Relaxed structures: R-3m Ge4As2Te7(0001) on F-43m CdS(111)A

4 cells of Ge4As2Te7(0001) on 4 of CdS(111)A, with [11-20] along [10-1]; the film is strained by +0.1% and +0.1% in the plane and +0.0% along its normal. The learned potential PET-MAD placed the film on the substrate, for up to three pairs of terminations. DFT then relaxed up to 6 Å on each side of the interface, with the rest of the substrate held and the rest of the film rigid, and the same atoms of each slab alone.

The interface (8 As, 28 Cd, 16 Ge, 28 S and 28 Te atoms), relaxed in r2SCAN+rVV10:
108
Lattice="8.2902 0 0 -4.1451 7.1795 0 0 0 60.48" pbc="T T F"
Cd 2.061 1.176 7.625
S 2.071 5.981 8.442
S 0.082 2.338 8.612
S 4.052 2.338 8.591
S -2.072 6.07 8.62
Cd 6.21 3.574 9.242
Cd 2.069 3.78 9.547
Cd 0.167 7.077 9.554
Cd 3.975 7.074 9.559
S 6.218 3.588 11.854
S 2.072 3.595 12.056
S 0.005 7.177 12.06
S 4.141 7.179 12.064
Cd 2.072 1.197 12.839
Cd 6.218 1.197 12.839
Cd 0 4.786 12.839
Cd 4.145 4.786 12.839
S 2.072 1.197 15.377
S 6.218 1.197 15.377
S 0 4.786 15.377
S 4.145 4.786 15.377
Cd 0 2.393 16.223
Cd 4.145 2.393 16.223
Cd -2.073 5.983 16.223
Cd 2.072 5.983 16.223
S 0 2.393 18.762
S 4.145 2.393 18.762
S -2.073 5.983 18.762
S 2.072 5.983 18.762
Cd 0 0 19.608
Cd 4.145 0 19.608
Cd -2.073 3.59 19.608
Cd 2.072 3.59 19.608
S 0 0 22.146
S 4.145 0 22.146
S -2.073 3.59 22.146
S 2.072 3.59 22.146
Cd 2.072 1.197 22.992
Cd 6.218 1.197 22.992
Cd 0 4.786 22.992
Cd 4.145 4.786 22.992
S 2.096 1.189 25.514
S 6.248 1.188 25.514
S 4.169 4.784 25.514
S 0.019 4.782 25.558
Cd 4.175 2.386 26.307
Cd 0.03 2.359 26.404
Cd -2.075 5.992 26.411
Cd 2.121 5.987 26.402
S 0.056 2.161 28.936
S 4.199 2.378 28.873
S -2.218 6.08 28.946
S 2.311 6.075 28.934
Cd 1.998 3.649 29.144
Cd -1.885 3.651 29.138
Cd 0.05 7.012 29.137
Te -4.089 7.155 32.164
Te -2.012 3.564 32.284
Te 2.133 3.563 32.288
Te 0.059 7.152 32.285
As 1.981 1.186 33.761
As 6.22 1.202 33.762
As -0.029 4.809 33.785
As 4.113 4.882 33.761
Te 0.071 2.356 35.617
Te 4.224 2.356 35.641
Te -2.007 5.953 35.613
Te 2.148 5.952 35.617
Ge -2.045 3.581 37.311
Ge 2.1 3.581 37.311
Ge -4.117 7.171 37.311
Ge 0.028 7.171 37.311
Te 2.1 1.188 39.106
Te 6.245 1.188 39.106
Te 0.028 4.778 39.106
Te 4.173 4.778 39.106
Ge 0.028 2.385 40.819
Ge 4.173 2.385 40.819
Ge -2.045 5.975 40.819
Ge 2.1 5.975 40.819
Te -2.045 3.581 42.579
Te 2.1 3.581 42.579
Te -4.117 7.171 42.579
Te 0.028 7.171 42.579
Ge 2.1 1.188 44.339
Ge 6.245 1.188 44.339
Ge 0.028 4.778 44.339
Ge 4.173 4.778 44.339
Te 0.028 2.385 46.051
Te 4.173 2.385 46.051
Te -2.045 5.975 46.051
Te 2.1 5.975 46.051
Ge -2.045 3.581 47.847
Ge 2.1 3.581 47.847
Ge -4.117 7.171 47.847
Ge 0.028 7.171 47.847
Te 2.105 1.19 49.511
Te 6.25 1.19 49.511
Te 0.032 4.78 49.511
Te 4.177 4.78 49.511
As 0.029 2.385 51.345
As 4.174 2.385 51.345
As -2.044 5.975 51.345
As 2.101 5.975 51.345
Te -2.043 3.582 52.88
Te 2.102 3.582 52.88
Te -4.116 7.172 52.88
Te 0.029 7.172 52.88

The strained slab of R-3m Ge4As2Te7(0001) alone (8 As, 16 Ge and 28 Te atoms), relaxed in r2SCAN+rVV10:
52
Lattice="8.2902 0 0 -4.1451 7.1795 0 0 0 34.56" pbc="T T F"
Te -1.959 3.531 6.956
Te 2.186 3.531 6.954
Te -4.032 7.121 6.955
Te 0.114 7.121 6.956
As 2.065 1.209 8.47
As 6.21 1.208 8.471
As -0.007 4.798 8.47
As 4.136 4.798 8.47
Te 0.127 2.326 10.325
Te 4.272 2.326 10.325
Te -1.946 5.916 10.324
Te 2.2 5.916 10.325
Ge -2 3.554 12.013
Ge 2.145 3.554 12.013
Ge -4.073 7.144 12.013
Ge 0.072 7.144 12.013
Te 2.145 1.161 13.808
Te 6.29 1.161 13.808
Te 0.072 4.751 13.808
Te 4.217 4.751 13.808
Ge 0.072 2.358 15.52
Ge 4.217 2.358 15.52
Ge -2 5.947 15.52
Ge 2.145 5.947 15.52
Te -2 3.554 17.28
Te 2.145 3.554 17.28
Te -4.073 7.144 17.28
Te 0.072 7.144 17.28
Ge 2.145 1.161 19.041
Ge 6.29 1.161 19.041
Ge 0.072 4.751 19.041
Ge 4.217 4.751 19.041
Te 0.072 2.358 20.753
Te 4.217 2.358 20.753
Te -2 5.947 20.753
Te 2.145 5.947 20.753
Ge -2 3.554 22.549
Ge 2.145 3.554 22.549
Ge -4.073 7.144 22.549
Ge 0.072 7.144 22.549
Te 2.149 1.163 24.212
Te 6.294 1.163 24.212
Te 0.076 4.753 24.212
Te 4.222 4.753 24.212
As 0.073 2.358 26.047
As 4.218 2.358 26.047
As -2 5.948 26.047
As 2.145 5.948 26.047
Te -1.999 3.555 27.582
Te 2.146 3.555 27.582
Te -4.072 7.145 27.582
Te 0.074 7.145 27.582

The interface (8 As, 28 Cd, 16 Ge, 28 S and 28 Te atoms), relaxed in r2SCAN+rVV10:
108
Lattice="8.2902 0 0 -4.1451 7.1795 0 0 0 60.48" pbc="T T F"
S 4.142 2.344 7.781
S -2.031 6.013 7.784
S 2.023 6.007 7.781
Cd 4.143 0.003 8.735
Cd 2.458 3.814 8.776
Cd 5.827 3.816 8.771
Cd 4.139 6.735 8.773
S -0.002 0.014 11.264
S 4.142 0 11.3
S -2.066 3.585 11.263
S 2.059 3.585 11.266
Cd 2.086 1.189 12.106
Cd 6.199 1.188 12.104
Cd -0.005 4.804 12.105
Cd 4.142 4.788 12.124
S 2.072 1.197 14.647
S 6.218 1.197 14.647
S 0 4.786 14.647
S 4.145 4.786 14.647
Cd 0 2.393 15.493
Cd 4.145 2.393 15.493
Cd -2.073 5.983 15.493
Cd 2.072 5.983 15.493
S 0 2.393 18.031
S 4.145 2.393 18.031
S -2.073 5.983 18.031
S 2.072 5.983 18.031
Cd 0 0 18.877
Cd 4.145 0 18.877
Cd -2.073 3.59 18.877
Cd 2.072 3.59 18.877
S 0 0 21.416
S 4.145 0 21.416
S -2.073 3.59 21.416
S 2.072 3.59 21.416
Cd 2.072 1.197 22.262
Cd 6.218 1.197 22.262
Cd 0 4.786 22.262
Cd 4.145 4.786 22.262
S 2.072 1.197 24.8
S 6.218 1.197 24.8
S 0 4.786 24.8
S 4.145 4.786 24.8
Cd -0.013 2.401 25.573
Cd 4.162 2.402 25.568
Cd -2.071 5.963 25.568
Cd 2.075 5.982 25.796
S -0.098 2.451 28.085
S 4.218 2.458 28.077
S -2.09 5.89 28.076
S 2.059 5.992 28.415
Cd 0.128 0.089 29.01
Cd 4 0.086 28.988
Cd 2.06 3.436 29.01
Cd 6.204 3.6 29.053
S 2.094 1.182 30.484
Te -2.048 3.57 32.087
Te 2.109 3.673 32.189
Te 0.118 7.105 32.241
Te 4.085 7.097 32.19
As 0.124 2.316 33.668
As 4.274 2.323 33.747
As -1.958 5.894 33.747
As 2.125 5.946 33.678
Te 2.09 1.181 35.472
Te 6.223 1.224 35.583
Te -0.026 4.759 35.583
Te 4.19 4.756 35.601
Ge -2.015 3.55 37.254
Ge 2.13 3.55 37.254
Ge -4.088 7.14 37.254
Ge 0.057 7.14 37.254
Te 0.057 2.354 39.049
Te 4.202 2.354 39.049
Te -2.015 5.944 39.049
Te 2.13 5.944 39.049
Ge 2.13 1.157 40.762
Ge 6.275 1.157 40.762
Ge 0.057 4.747 40.762
Ge 4.202 4.747 40.762
Te -2.015 3.55 42.522
Te 2.13 3.55 42.522
Te -4.088 7.14 42.522
Te 0.057 7.14 42.522
Ge 0.057 2.354 44.282
Ge 4.202 2.354 44.282
Ge -2.015 5.944 44.282
Ge 2.13 5.944 44.282
Te 2.13 1.157 45.995
Te 6.275 1.157 45.995
Te 0.057 4.747 45.995
Te 4.202 4.747 45.995
Ge -2.015 3.55 47.79
Ge 2.13 3.55 47.79
Ge -4.088 7.14 47.79
Ge 0.057 7.14 47.79
Te 0.058 2.359 49.454
Te 4.203 2.359 49.454
Te -2.015 5.948 49.454
Te 2.13 5.948 49.454
As 2.13 1.158 51.288
As 6.275 1.158 51.288
As 0.057 4.748 51.288
As 4.203 4.748 51.288
Te -2.015 3.552 52.824
Te 2.13 3.552 52.824
Te -4.088 7.142 52.824
Te 0.057 7.142 52.824
